Relaxed surfaces of GaTaW11S18Se6 (P63/mcm)

Miller indices refer to the conventional cell with roughly a = 11.1 Å, c = 13.9 Å. A slab's termination, or an adsorbate's site, needn't be the most stable one. Unless it was free, the lattice is the bulk crystal's, which may come from another functional.

A (0001) slab (4 Ga, 72 S, 24 Se, 4 Ta and 44 W atoms), relaxed in r2SCAN+rVV10:
148
Lattice="11.1374 0 0 0 19.2905 0 0 0 28.7385" pbc="T T F"
Ga 0.004 0 7.494
Se 3.739 0 9.207
Se 9.267 3.243 9.211
Se 3.701 6.429 9.232
Se 9.28 9.645 9.235
Se 3.701 12.861 9.232
Se 9.267 16.048 9.211
S 9.209 0 9.32
S 0.966 1.675 9.321
S 6.51 8.003 9.346
S 3.66 9.645 9.348
S 6.51 11.287 9.346
S 0.966 17.616 9.321
S 6.483 1.623 9.357
S 3.729 3.232 9.361
S 6.491 4.818 9.365
S 0.924 4.85 9.365
S 9.285 6.432 9.369
S 0.907 8.036 9.373
S 0.907 11.254 9.373
S 9.285 12.858 9.369
S 0.924 14.44 9.365
S 6.491 14.472 9.365
S 3.729 16.059 9.361
S 6.483 17.668 9.357
Ta 0.001 0 10.862
W 5.607 0 10.908
W 2.807 1.632 10.895
W 8.324 1.614 10.895
W 0.008 3.246 10.898
W 5.569 3.218 10.917
W 2.764 4.795 10.92
W 8.333 4.853 10.919
W 5.583 6.409 10.913
W 11.129 6.433 10.926
W 2.745 8.045 10.917
W 8.352 8.01 10.916
W 0.02 9.645 10.931
Ta 5.56 9.645 10.889
W 2.745 11.245 10.917
W 8.352 11.281 10.916
W 5.583 12.881 10.913
W 11.129 12.857 10.926
W 8.333 14.438 10.919
W 2.764 14.495 10.92
W 0.008 16.045 10.898
W 5.569 16.072 10.917
W 2.807 17.659 10.895
W 8.324 17.676 10.895
S 9.243 0 12.43
S 0.95 1.641 12.43
S 0.95 17.649 12.43
S 6.498 1.613 12.464
S 3.719 3.211 12.467
S 0.918 4.825 12.471
S 6.491 4.814 12.474
S 9.28 6.428 12.478
S 0.914 8.031 12.482
S 6.511 7.995 12.464
S 3.656 9.645 12.465
S 0.914 11.26 12.482
S 6.511 11.295 12.464
S 9.28 12.863 12.478
S 0.918 14.465 12.471
S 6.491 14.476 12.474
S 3.719 16.08 12.467
S 6.498 17.678 12.464
Se 3.723 0 12.598
Se 9.277 3.219 12.604
Se 3.701 6.421 12.613
Se 9.277 9.645 12.619
Se 3.701 12.869 12.613
Se 9.277 16.071 12.604
Ga 5.563 9.645 14.334
Ga 0.006 0 14.405
Se 7.429 0 16.12
Se 1.867 3.224 16.126
Se 7.429 6.426 16.135
Se 1.845 9.645 16.14
Se 7.429 12.864 16.135
Se 1.867 16.066 16.126
S 1.913 0 16.273
S 4.655 1.614 16.257
S 10.195 1.65 16.275
S 7.426 3.218 16.261
S 4.651 4.82 16.268
S 10.215 4.831 16.265
S 1.85 6.434 16.271
S 4.619 8.004 16.309
S 10.208 8.032 16.275
S 7.463 9.645 16.309
S 4.619 11.287 16.309
S 10.208 11.258 16.275
S 1.85 12.856 16.271
S 4.651 14.471 16.268
S 10.215 14.46 16.265
S 7.426 16.073 16.261
S 10.195 17.641 16.275
S 4.655 17.676 16.257
Ta 0.009 0 17.85
W 5.548 0 17.807
W 2.824 1.6 17.822
W 8.354 1.636 17.822
W 5.577 3.212 17.812
W 11.123 3.236 17.826
W 2.805 4.85 17.818
W 8.373 4.793 17.82
W 0 6.427 17.821
W 5.56 6.399 17.84
W 2.762 8.013 17.843
W 8.382 8.031 17.843
W 11.099 9.645 17.83
W 2.762 11.277 17.843
W 8.382 11.259 17.843
W 0 12.863 17.821
W 5.56 12.891 17.84
W 2.805 14.441 17.818
W 8.373 14.498 17.82
W 5.577 16.079 17.812
W 11.123 16.054 17.826
W 2.824 17.691 17.822
W 8.354 17.655 17.822
Ta 5.567 9.645 17.877
S 1.909 0 19.391
S 4.661 1.609 19.365
S 10.196 1.642 19.393
S 7.421 3.213 19.37
S 4.645 4.795 19.374
S 10.215 4.827 19.374
S 1.84 6.414 19.378
S 4.603 7.971 19.417
S 10.223 8.022 19.382
S 7.497 9.645 19.419
S 4.603 11.32 19.417
S 10.223 11.268 19.382
S 1.84 12.877 19.378
S 4.645 14.496 19.374
S 10.215 14.464 19.374
S 7.421 16.078 19.37
S 10.196 17.649 19.393
S 4.661 17.681 19.365
Se 7.426 0 19.504
Se 1.867 3.216 19.507
Se 7.439 6.403 19.528
Se 1.83 9.645 19.531
Se 7.439 12.888 19.528
Se 1.867 16.075 19.507
Ga 5.564 9.645 21.245

A (11-23) slab (8 Ga, 144 S, 48 Se, 8 Ta and 88 W atoms), relaxed in r2SCAN+rVV10 with the first 110 atoms held:
296
Lattice="19.2905 0 0 9.6453 21.6933 0 0 0 28.8344" pbc="T T F"
S 16.071 14.896 12.214
S 22.51 14.896 12.214
S 9.645 14.838 12.255
Se 12.872 14.972 12.335
Se 19.291 14.988 12.322
Se 25.709 14.972 12.335
Ga 9.645 17.53 12.503
Se 12.872 20.089 12.671
Se 19.291 20.073 12.684
Se 25.709 20.089 12.671
S 9.645 20.222 12.752
S 16.071 20.165 12.793
S 22.51 20.165 12.793
Se 9.645 8.532 13.259
Se 16.064 8.517 13.272
Se 22.517 8.517 13.272
W 1.612 0.215 13.37
W 4.851 0.201 13.381
W 8.01 0.172 13.405
W 11.28 0.172 13.405
W 14.44 0.201 13.381
W 17.679 0.215 13.37
S 1.615 2.618 13.4
S 4.81 2.612 13.405
S 7.987 2.585 13.42
S 11.303 2.585 13.42
S 14.481 2.612 13.405
S 17.675 2.618 13.4
S 6.425 8.622 13.369
S 12.865 8.622 13.369
S 19.291 8.571 13.418
W 6.43 11.035 13.392
W 12.86 11.035 13.392
W 16.044 11.045 13.383
Ta 19.291 11.035 13.392
W 22.537 11.045 13.383
W 9.645 11.06 13.371
S 8.03 12.735 14.004
S 11.261 12.735 14.004
S 14.455 12.741 13.999
S 24.126 12.741 13.999
S 17.633 12.761 13.975
S 20.948 12.761 13.975
Ga 9.645 4.539 14.28
S 11.303 18.011 14.584
S 14.481 18.031 14.56
S 17.675 18.037 14.555
S 20.906 18.037 14.555
S 24.101 18.031 14.56
S 27.278 18.011 14.584
S 19.291 0.508 15.141
S 7.987 6.494 15.139
S 11.303 6.494 15.139
S 6.425 0.457 15.19
S 12.865 0.457 15.19
S 4.81 6.467 15.154
S 14.481 6.467 15.154
S 17.675 6.46 15.16
S 20.906 6.46 15.16
W 4.851 8.878 15.178
W 8.01 8.907 15.154
W 11.28 8.907 15.154
W 14.44 8.878 15.178
W 17.679 8.864 15.19
W 20.902 8.864 15.19
Ta 9.645 19.737 15.168
W 12.892 19.727 15.176
W 16.075 19.737 15.168
W 19.291 19.712 15.188
W 22.506 19.737 15.168
W 25.689 19.727 15.176
Se 9.645 0.546 15.3
Se 3.227 0.562 15.287
Se 16.064 0.562 15.287
S 19.291 10.55 15.807
S 6.425 10.607 15.767
S 12.865 10.607 15.767
Se 9.645 10.699 15.875
Se 16.064 10.683 15.888
Se 22.517 10.683 15.888
Ga 19.291 13.242 16.056
Se 9.645 15.785 16.237
Se 16.064 15.8 16.224
Se 22.517 15.8 16.224
S 12.865 15.876 16.345
S 19.291 15.934 16.305
S 25.716 15.876 16.345
Se 6.418 4.228 16.825
Se 12.872 4.228 16.825
Se 19.291 4.244 16.812
S 3.22 4.333 16.922
S 16.071 4.333 16.922
W 3.215 6.746 16.944
Ta 9.645 6.746 16.944
W 16.075 6.746 16.944
W 6.398 6.757 16.935
W 12.892 6.757 16.935
W 19.291 6.771 16.923
W 14.44 17.606 16.933
W 17.679 17.619 16.922
W 20.902 17.619 16.922
W 24.141 17.606 16.933
W 8.01 17.577 16.957
W 11.28 17.577 16.957
S 11.303 19.989 16.973
S 14.481 20.017 16.957
S 17.675 20.023 16.952
S 20.906 20.023 16.952
S 24.101 20.017 16.957
S 27.278 19.989 16.973
Se 9.645 17.792 6.25
Se 17.369 8.116 6.81
Se 21.212 8.116 6.81
Se 9.645 8.594 6.924
Se 16.035 18.923 6.916
Se 22.546 18.923 6.916
S 5.15 8.258 7.255
S 14.141 8.258 7.255
S 4.769 4.977 7.546
S 14.521 4.977 7.546
S 8.002 5.181 7.495
S 11.289 5.181 7.495
S 17.637 5.175 7.597
S 20.945 5.175 7.597
S 19.291 18.783 7.78
S 7.953 15.034 7.971
S 11.337 15.034 7.971
S 14.502 15.146 8
S 24.079 15.146 8
S 17.673 15.19 8.013
S 20.908 15.19 8.013
S 12.808 18.849 7.977
S 25.773 18.849 7.977
W 8.169 17.311 8.116
W 11.121 17.311 8.116
W 9.645 6.766 8.243
Ta 19.291 6.919 8.192
W 3.432 6.776 8.252
W 15.859 6.776 8.252
W 14.708 17.413 8.302
W 17.404 17.438 8.307
W 21.177 17.438 8.307
W 23.873 17.413 8.302
W 6.245 6.627 8.358
W 13.046 6.627 8.358
Ga 9.645 0.076 8.846
S 19.291 9.448 8.776
Se 6.426 2.786 9.146
Se 12.864 2.786 9.146
Se 19.291 2.825 9.152
S 9.645 2.888 9.189
S 3.194 2.87 9.284
S 16.097 2.87 9.284
Se 6.413 12.842 9.717
Se 12.877 12.842 9.717
Se 19.291 12.91 9.679
S 9.645 12.834 9.841
S 16.075 12.929 9.801
S 22.506 12.929 9.801
Ta 9.645 15.271 9.807
W 12.884 15.373 9.832
W 19.291 15.443 9.849
W 25.698 15.373 9.832
W 4.781 4.557 9.946
W 8.059 4.571 9.879
W 11.231 4.571 9.879
W 14.509 4.557 9.946
W 16.067 15.341 9.879
W 22.514 15.341 9.879
W 17.655 4.571 9.954
W 20.926 4.571 9.954
S 8.009 7.033 9.97
S 11.281 7.033 9.97
S 17.609 7.007 10.036
S 20.972 7.007 10.036
S 4.805 6.981 10.194
S 14.485 6.981 10.194
S 8.055 17.078 10.424
S 11.235 17.078 10.424
S 14.497 17.107 10.558
S 17.635 17.124 10.562
S 20.946 17.124 10.562
S 24.084 17.107 10.558
Ga 19.291 8.853 10.863
S 4.803 0.648 11.002
S 7.991 0.607 11.012
S 11.299 0.607 11.012
S 14.487 0.648 11.002
S 1.604 0.666 10.999
S 17.686 0.666 10.999
W 6.403 2.33 11.63
Ta 9.645 2.34 11.6
W 12.887 2.33 11.63
W 3.209 2.353 11.633
W 16.081 2.353 11.633
W 19.291 2.352 11.645
S 4.837 10.761 11.6
S 8.03 10.751 11.605
S 11.261 10.751 11.605
S 14.454 10.761 11.6
S 17.62 10.784 11.588
S 20.961 10.784 11.588
W 8.042 13.152 11.63
W 11.248 13.152 11.63
W 14.503 13.173 11.622
W 17.659 13.203 11.59
W 20.922 13.203 11.59
W 24.078 13.173 11.622
S 9.645 4.805 11.651
S 3.216 4.759 11.754
Se 6.459 4.85 11.819
Se 12.832 4.85 11.819
S 16.075 4.759 11.754
Se 19.291 4.884 11.849
S 9.645 4.282 16.952
S 7.986 8.48 17.537
S 11.304 8.48 17.537
S 4.81 8.449 17.555
S 14.481 8.449 17.555
S 17.677 8.443 17.559
S 20.904 8.443 17.559
Ga 19.291 0.323 17.805
S 8.012 13.662 18.034
S 11.278 13.662 18.034
S 14.457 13.683 18.059
S 17.605 13.691 18.105
S 20.976 13.691 18.105
S 24.124 13.683 18.059
S 4.797 2.145 18.501
S 14.494 2.145 18.501
S 1.688 2.14 18.641
S 17.602 2.14 18.641
S 8.004 2.092 18.701
S 11.286 2.092 18.701
W 4.78 4.578 18.708
W 8.057 4.553 18.73
W 11.234 4.553 18.73
W 14.511 4.578 18.708
W 17.655 4.577 18.697
W 20.926 4.577 18.697
W 9.645 15.367 18.729
W 12.869 15.448 18.685
W 16.052 15.432 18.744
W 22.529 15.432 18.744
W 25.712 15.448 18.685
Ta 19.291 15.46 18.714
S 12.86 17.862 18.746
S 19.291 17.932 18.7
S 25.721 17.862 18.746
Se 16.06 17.956 18.845
Se 22.521 17.956 18.845
Se 9.645 17.893 18.866
S 3.199 6.29 19.316
S 16.092 6.29 19.316
S 9.645 6.247 19.375
Se 19.291 6.35 19.439
Se 6.435 6.36 19.436
Se 12.855 6.36 19.436
Ga 9.645 8.952 19.612
S 9.645 21.392 19.893
W 6.248 2.538 20.317
W 13.043 2.538 20.317
Se 19.291 11.446 20.348
W 7.772 13.374 20.276
W 11.519 13.374 20.276
W 14.221 13.417 20.316
W 24.36 13.417 20.316
W 3.432 2.392 20.438
W 9.645 2.391 20.416
W 15.858 2.392 20.438
W 17.81 13.373 20.36
W 20.771 13.373 20.36
Ta 19.291 2.242 20.473
S 8.015 15.645 20.549
S 11.276 15.645 20.549
S 14.407 15.702 20.574
S 17.671 15.695 20.587
S 20.91 15.695 20.587
S 24.174 15.702 20.574
S 8.01 4.001 21.129
S 11.28 4.001 21.129
S 17.641 4 21.061
S 20.94 4 21.061
S 4.774 4.202 21.113
S 14.517 4.202 21.113
Se 6.38 11.575 21.223
Se 12.911 11.575 21.223
Ga 19.291 17.709 21.34
S 9.645 12.541 21.442
S 5.154 0.944 21.477
S 14.137 0.944 21.477
S 16.08 12.851 21.744
S 22.501 12.851 21.744
Se 9.645 0.586 21.773
Se 1.91 1.047 21.865
Se 17.38 1.047 21.865

A (0001) slab (2 Ga, 36 S, 12 Se, 2 Ta and 22 W atoms), relaxed in r2SCAN+rVV10 with the first 25 atoms held:
74
Lattice="11.1374 0 0 -5.5687 9.6453 0 0 0 26.9771" pbc="T T F"
Ga 0 0 12.608
Se 3.726 0 14.369
Se -1.863 3.227 14.369
Se 3.706 6.418 14.369
S 9.223 0 14.517
S 6.487 1.615 14.511
S 0.957 1.658 14.517
S 3.724 3.22 14.511
S 0.926 4.835 14.511
S 6.495 4.81 14.511
S -1.844 6.425 14.511
S -4.611 7.987 14.517
S 0.918 8.03 14.511
Ta 0 0 16.067
W 5.601 0 16.067
W 2.805 1.635 16.067
W 8.319 1.612 16.067
W 0.013 3.247 16.067
W 5.569 3.215 16.067
W 2.768 4.794 16.067
W -2.801 4.851 16.067
W 0 6.43 16.067
W 5.582 6.398 16.067
W -2.764 8.01 16.067
W 2.75 8.034 16.067
Se 7.416 0 7.597
Se 1.861 3.223 7.597
Se -3.708 6.423 7.597
S 1.899 0 7.712
S -0.95 1.645 7.712
S 4.653 1.614 7.737
S 7.413 3.223 7.737
S -0.929 4.837 7.737
S 4.64 4.809 7.737
S 1.844 6.423 7.737
S -0.916 8.031 7.737
S 4.619 8 7.712
Ta 0 0 9.251
W 5.538 0 9.293
W 2.815 1.602 9.279
W 8.343 1.636 9.279
W -0.02 3.239 9.279
W 5.569 3.215 9.294
W -2.769 4.796 9.293
W 2.8 4.849 9.293
W 0 6.43 9.294
W 5.549 6.407 9.279
W -2.754 8.043 9.279
W 2.774 8.009 9.279
S 1.911 0 10.827
S 4.645 1.614 10.844
S -0.955 1.655 10.827
S 7.417 3.216 10.844
S -0.925 4.83 10.844
S 4.644 4.815 10.844
S 1.848 6.429 10.844
S -0.923 8.031 10.844
S 4.613 7.991 10.827
Se 7.417 0 10.979
Se 1.86 3.222 10.979
Se -3.708 6.423 10.979
S 9.216 0 17.629
S 6.486 1.616 17.62
S 0.96 1.664 17.629
S 3.726 3.22 17.62
S 0.926 4.836 17.62
S 6.495 4.809 17.62
S -1.843 6.425 17.62
S -4.608 7.982 17.629
S 0.917 8.029 17.62
Se 3.728 0 17.759
Se -1.864 3.229 17.759
Se 3.705 6.417 17.759
Ga 0 0 19.453

A (11-23) slab (8 Ga, 144 S, 48 Se, 8 Ta and 88 W atoms), relaxed in r2SCAN+rVV10 with the first 105 atoms held:
296
Lattice="19.2905 0 0 9.6453 21.6933 0 0 0 28.9414" pbc="T T F"
Se 6.418 12.805 11.771
Se 12.872 12.805 11.771
Se 19.291 12.821 11.758
W 4.794 4.489 11.88
W 8.034 4.503 11.869
W 11.257 4.503 11.869
W 14.496 4.489 11.88
W 17.655 4.461 11.904
W 20.926 4.461 11.904
S 9.645 12.86 11.917
S 16.071 12.91 11.868
S 22.51 12.91 11.868
Ta 9.645 15.323 11.89
W 12.892 15.334 11.882
W 16.075 15.323 11.89
W 19.291 15.348 11.87
W 22.506 15.323 11.89
W 25.689 15.334 11.882
S 7.987 17.05 12.474
S 11.303 17.05 12.474
S 14.481 17.03 12.498
S 17.675 17.023 12.503
S 20.906 17.023 12.503
S 24.101 17.03 12.498
Ga 19.291 8.828 12.779
S 1.615 0.633 13.054
S 4.81 0.626 13.059
S 7.987 0.606 13.083
S 11.303 0.606 13.083
S 14.481 0.626 13.059
S 17.675 0.633 13.054
S 9.645 4.796 13.64
S 17.633 10.783 13.638
S 20.948 10.783 13.638
W 3.215 2.332 13.667
W 6.398 2.322 13.675
Ta 9.645 2.332 13.667
W 12.892 2.322 13.675
W 16.075 2.332 13.667
W 19.291 2.307 13.687
S 3.22 4.746 13.689
S 16.071 4.746 13.689
S 8.03 10.749 13.659
S 11.261 10.749 13.659
S 4.835 10.755 13.653
S 14.455 10.755 13.653
W 8.034 13.153 13.688
W 11.257 13.153 13.688
W 14.496 13.167 13.677
W 17.655 13.195 13.653
W 20.926 13.195 13.653
W 24.085 13.167 13.677
Se 19.291 4.835 13.799
Se 6.418 4.85 13.786
Se 12.872 4.85 13.786
S 9.645 14.838 14.306
S 16.071 14.896 14.266
S 22.51 14.896 14.266
Se 12.872 14.972 14.387
Se 19.291 14.988 14.374
Se 25.709 14.972 14.387
Ga 9.645 17.53 14.555
Se 12.872 20.089 14.723
Se 19.291 20.073 14.736
Se 25.709 20.089 14.723
S 9.645 20.222 14.804
S 16.071 20.165 14.844
S 22.51 20.165 14.844
Se 9.645 8.532 15.311
Se 16.064 8.517 15.323
Se 22.517 8.517 15.323
W 1.612 0.215 15.421
W 4.851 0.201 15.432
W 14.44 0.201 15.432
W 17.679 0.215 15.421
S 6.425 8.622 15.421
S 12.865 8.622 15.421
W 6.43 11.035 15.443
W 12.86 11.035 15.443
W 16.044 11.045 15.434
Ta 19.291 11.035 15.443
W 22.537 11.045 15.434
W 9.645 11.06 15.422
W 8.01 0.172 15.456
W 11.28 0.172 15.456
S 1.615 2.618 15.451
S 4.81 2.612 15.456
S 7.987 2.585 15.472
S 11.303 2.585 15.472
S 14.481 2.612 15.456
S 17.675 2.618 15.451
S 19.291 8.571 15.47
S 17.633 12.761 16.026
S 20.948 12.761 16.026
S 8.03 12.735 16.056
S 11.261 12.735 16.056
S 14.455 12.741 16.051
S 24.126 12.741 16.051
Ga 9.645 4.539 16.331
S 11.303 18.011 16.635
S 14.481 18.031 16.611
S 17.675 18.037 16.606
S 20.906 18.037 16.606
S 24.101 18.031 16.611
S 27.278 18.011 16.635
S 4.827 10.436 7.148
S 14.464 10.436 7.148
S 17.689 10.405 7.058
S 20.893 10.405 7.058
S 14.44 20.808 7.127
S 24.141 20.808 7.127
S 7.928 10.639 7.376
S 11.362 10.639 7.376
Ga 19.291 4.362 7.538
S 19.291 7.034 7.593
Se 3.271 7.151 7.579
Se 16.019 7.151 7.579
S 6.475 7.081 7.734
S 12.815 7.081 7.734
Se 9.645 7.25 7.654
S 17.534 20.991 8.014
S 21.047 20.991 8.014
Se 16.074 17.094 8.148
Se 22.508 17.094 8.148
Se 9.645 17.305 8.147
S 11.393 21.034 8.206
S 27.188 21.034 8.206
S 12.871 17.182 8.289
S 19.291 17.216 8.28
S 25.71 17.182 8.289
W 17.825 8.743 8.36
W 20.756 8.743 8.36
W 5.022 8.789 8.463
W 7.855 8.812 8.548
W 11.435 8.812 8.548
W 14.269 8.789 8.463
W 13.193 19.439 8.52
W 25.388 19.439 8.52
W 15.741 19.459 8.476
W 22.84 19.459 8.476
Ta 19.291 19.576 8.491
W 9.645 19.727 8.55
Ga 9.645 11.751 8.808
S 17.598 4.886 9.517
S 20.983 4.886 9.517
S 4.847 4.952 9.514
S 8.061 4.987 9.516
S 11.229 4.987 9.516
S 14.443 4.952 9.514
W 3.252 6.632 10.124
W 16.039 6.632 10.124
Ta 19.291 6.578 10.107
S 14.48 15.014 10.107
S 17.681 15.046 10.1
S 20.9 15.046 10.1
S 24.101 15.014 10.107
S 8.015 15.088 10.077
S 11.275 15.088 10.077
W 17.691 17.444 10.136
W 20.89 17.444 10.136
W 8.015 17.516 10.116
W 11.275 17.516 10.116
W 6.441 6.639 10.182
W 12.85 6.639 10.182
W 9.645 6.673 10.175
S 19.291 9.118 10.163
Se 16.103 9.231 10.165
Se 22.478 9.231 10.165
W 14.459 17.413 10.152
W 24.122 17.413 10.152
Se 9.645 9.333 10.308
S 6.394 9.116 10.366
S 12.896 9.116 10.366
Ga 9.645 0.263 10.796
S 12.908 19.213 10.795
S 19.291 19.155 10.792
S 25.673 19.213 10.795
Se 16.058 19.31 10.879
Se 22.523 19.31 10.879
Se 9.645 19.356 10.918
Se 6.419 2.686 11.167
Se 12.871 2.686 11.167
Se 19.291 2.668 11.186
S 3.221 2.76 11.295
S 9.645 2.843 11.253
S 16.069 2.76 11.295
S 4.805 6.899 11.935
S 14.486 6.899 11.935
S 17.639 6.871 11.907
S 20.942 6.871 11.907
S 8.043 6.912 11.954
S 11.247 6.912 11.954
S 17.691 6.406 17.118
S 20.89 6.406 17.118
S 4.83 6.477 17.098
S 14.46 6.477 17.098
S 6.427 0.454 17.24
S 12.864 0.454 17.24
S 19.291 0.486 17.201
S 8.016 6.486 17.17
S 11.274 6.486 17.17
W 17.688 8.812 17.232
W 20.893 8.812 17.232
W 4.849 8.871 17.216
W 8.012 8.888 17.219
W 11.278 8.888 17.219
W 14.441 8.871 17.216
Ta 9.645 19.739 17.24
W 12.886 19.722 17.243
W 16.076 19.735 17.223
W 19.291 19.711 17.241
W 22.506 19.735 17.223
W 25.695 19.722 17.243
Se 3.22 0.552 17.339
Se 16.071 0.552 17.339
Se 9.645 0.542 17.351
S 6.428 10.593 17.824
S 12.862 10.593 17.824
S 19.291 10.485 17.858
Se 9.645 10.677 17.932
Se 16.085 10.652 17.939
Se 22.497 10.652 17.939
Se 9.645 15.7 18.193
Se 16.059 15.746 18.222
Se 22.522 15.746 18.222
S 12.909 15.844 18.311
S 25.672 15.844 18.311
S 19.291 15.897 18.312
Ga 19.291 13.102 18.352
Se 6.45 4.106 18.626
Se 12.84 4.106 18.626
S 3.277 4.207 18.658
S 16.013 4.207 18.658
Se 19.291 3.948 18.777
W 19.291 6.609 18.905
W 3.221 6.68 18.88
W 6.376 6.718 18.918
W 12.915 6.718 18.918
W 16.07 6.68 18.88
S 9.645 4.145 19.049
Ta 9.645 6.694 19.007
W 8.016 17.539 18.995
W 11.275 17.539 18.995
W 14.461 17.641 18.956
W 17.693 17.61 18.971
W 20.888 17.61 18.971
W 24.12 17.641 18.956
S 14.482 20.04 19.01
S 17.682 20.009 19.013
S 20.899 20.009 19.013
S 24.099 20.04 19.01
S 11.276 19.968 19.051
S 27.306 19.968 19.051
S 17.713 8.296 19.584
S 20.868 8.296 19.584
S 4.789 8.392 19.569
S 8.002 8.397 19.6
S 11.288 8.397 19.6
S 14.502 8.392 19.569
Ga 19.291 1.462 20.209
W 17.432 4.436 20.495
W 21.149 4.436 20.495
W 4.794 4.588 20.473
W 14.497 4.588 20.473
W 7.826 4.483 20.634
W 11.465 4.483 20.634
W 9.645 15.323 20.561
Ta 19.291 15.475 20.615
W 13.204 15.606 20.583
W 15.741 15.586 20.624
W 22.84 15.586 20.624
W 25.377 15.606 20.583
S 19.291 17.836 20.827
S 12.875 17.861 20.824
S 25.706 17.861 20.824
S 7.897 14.025 20.918
S 11.394 14.025 20.918
Se 9.645 17.742 20.968
Se 16.075 17.952 20.96
Se 22.506 17.952 20.96
S 17.54 14.052 21.081
S 21.041 14.052 21.081
S 3.208 6.165 21.316
S 16.083 6.165 21.316
S 9.645 5.922 21.423
Se 19.291 5.935 21.408
Se 6.39 6.284 21.491
Se 12.9 6.284 21.491
S 1.798 2.581 21.628
S 17.492 2.581 21.628
S 5.041 2.883 21.724
S 14.25 2.883 21.724
S 8.049 2.771 21.892
S 11.242 2.771 21.892
S 14.447 14.217 21.961
S 24.134 14.217 21.961

A (10-11) slab (4 Ga, 72 S, 24 Se, 4 Ta and 44 W atoms), relaxed in r2SCAN+rVV10 with the first 62 atoms held:
148
Lattice="11.1374 0 0 5.5687 16.8682 0 0 0 30.7484" pbc="T T F"
S 6.526 5.22 12.274
S 12.055 5.2 12.313
S 7.413 13.627 12.323
Se 13 13.739 12.41
Ta 5.569 3 12.748
W 11.17 3 12.748
W 8.369 11.45 12.725
W 13.938 11.418 12.771
Se 7.432 9.128 13.086
S 0.918 0.799 13.183
S 6.526 0.779 13.221
S 12.982 9.24 13.173
S 3.654 4.272 13.635
S 4.642 12.718 13.627
S 10.211 12.703 13.648
Se 9.295 4.393 13.719
W 5.555 10.533 14.041
W 2.75 2.078 14.07
W 8.374 2.065 14.089
W 11.137 10.515 14.067
Se 9.274 16.63 14.424
S 10.219 8.323 14.489
S 4.611 8.352 14.457
S 14.862 16.75 14.499
Ga 5.569 5.838 14.726
S 6.526 3.324 14.995
S 12.055 3.353 14.963
S 12.982 11.794 14.953
Se 7.432 11.914 15.028
W 5.582 1.143 15.411
W 11.137 1.161 15.385
W 8.387 9.598 15.382
W 13.901 9.611 15.363
Se 12.98 7.283 15.733
S 7.483 7.404 15.818
S 6.495 15.841 15.804
S 12.064 15.826 15.825
S 4.611 10.896 16.231
S 9.293 2.435 16.279
S 10.219 10.877 16.269
Se 3.706 2.548 16.366
W 2.768 0.226 16.727
W 8.337 0.258 16.681
Ta 5.569 8.676 16.704
W 11.105 8.676 16.704
Se 14.843 14.805 17.042
S 10.219 6.476 17.14
S 9.293 14.917 17.129
S 4.611 6.456 17.178
S 0.926 1.526 17.584
S 6.495 1.512 17.605
S 7.483 9.948 17.591
Se 12.98 10.069 17.675
W 2.764 7.741 18.046
W 8.387 7.755 18.027
W 5.582 16.209 17.997
W 11.137 16.191 18.023
Se 7.432 5.438 18.381
S 6.526 14.028 18.414
S 12.055 13.999 18.446
S 1.844 5.558 18.456
Ga 5.569 11.514 18.683
Se 8.922 6.603 6.603
S 10.319 14.814 6.616
S 3.367 7.097 7.261
S 15.74 15.419 7.448
Se 7.397 12.867 7.737
S 11.949 4.493 7.836
S 6.606 4.533 7.91
S 12.982 13.045 7.885
W 10.876 6.52 7.975
W 8.566 14.98 8.002
W 2.446 5.93 8.78
Ta 11.096 14.114 8.846
W 8.454 5.727 8.912
W 5.7 14.32 8.884
Se 3.696 3.687 9.015
S 9.271 3.526 9.239
S 4.634 12.157 9.176
S 10.178 11.921 9.282
Ga 5.23 0.158 9.748
S 6.723 7.066 9.707
S 12.837 15.611 9.694
S 11.922 7.247 9.882
Se 7.419 15.865 9.947
W 5.684 4.888 10.04
W 13.895 13.349 10.086
W 11.113 4.799 10.156
W 8.335 13.24 10.152
Se 13.031 11.008 10.447
S 0.945 2.633 10.534
S 6.493 2.669 10.516
S 7.392 11.072 10.539
Se 3.744 6.315 10.94
S 15.742 14.616 11.007
S 9.328 6.108 11.088
S 10.164 14.504 11.085
W 8.359 3.916 11.432
W 2.745 3.957 11.4
W 5.573 12.389 11.424
W 11.127 12.328 11.47
Se 9.292 1.594 11.784
S 3.667 1.758 11.839
S 4.652 10.193 11.83
S 10.211 10.143 11.87
S 3.718 0.597 18.917
S 4.616 9.031 18.948
S 10.232 8.98 18.95
Se 9.264 0.686 19.008
W 5.559 6.836 19.341
W 8.371 15.276 19.309
W 11.151 6.777 19.376
W 13.881 15.229 19.362
Se 9.298 12.901 19.51
S 4.625 4.619 19.628
S 10.226 4.539 19.824
S 14.8 12.99 19.801
S 6.504 16.521 20.223
S 12.062 16.535 20.233
Se 7.467 8.149 20.344
S 12.974 8.078 20.257
W 2.83 5.913 20.588
W 11.129 14.344 20.573
Ta 5.598 14.263 20.665
W 8.279 5.762 20.75
S 6.537 11.998 20.935
S 11.943 11.956 20.895
Se 2.029 3.415 20.987
S 7.302 3.633 20.997
S 4.627 7.208 21.542
S 10.232 6.976 21.649
S 14.778 15.433 21.659
Se 9.272 15.708 21.654
W 5.429 5.003 21.796
W 8.589 13.352 21.785
W 11.265 4.863 21.909
W 13.623 13.265 21.923
W 10.798 12.616 22.778
Ga 5.849 16.674 22.829
W 3.389 4.163 22.899
S 7.313 6.146 22.854
S 6.576 14.326 22.905
S 11.955 14.613 22.949
Se 13.138 6.191 23.074
S 10.292 3.695 23.379
Se 14.757 12.046 23.433
S 8.839 11.845 23.616
S 5.284 3.475 23.782
